Relaxed surfaces of Si4Hf2SeSbTi (Amm2)

Miller indices refer to the conventional cell with roughly a = 3.6 Å, b = 3.6 Å, c = 47.8 Å. A slab's termination, or an adsorbate's site, needn't be the most stable one. Unless it was free, the lattice is the bulk crystal's, which may come from another functional.

A (001) slab (4 Hf, 2 Sb, 2 Se, 8 Si and 2 Ti atoms), relaxed in r2SCAN with the first 10 atoms held:
18
Lattice="3.6175 0 0 0 3.6229 0 0 0 36.715" pbc="T T F"
Ti 0 1.811 12.624
Si 1.809 0 13.225
Si 1.809 1.811 14.802
Ti 0 0 15.358
Si 1.809 0 17.376
Si 0 1.811 17.375
Hf 1.809 1.811 19.443
Sb 0 0 20.778
Sb 1.809 1.811 22.656
Hf 0 0 23.988
Se 0 1.811 7.4
Hf 1.809 0 8.539
Si 0 0 10.641
Si 1.809 1.811 10.639
Si 1.809 0 26.064
Si 0 1.811 26.063
Hf 1.809 1.811 28.191
Se 0 0 29.302
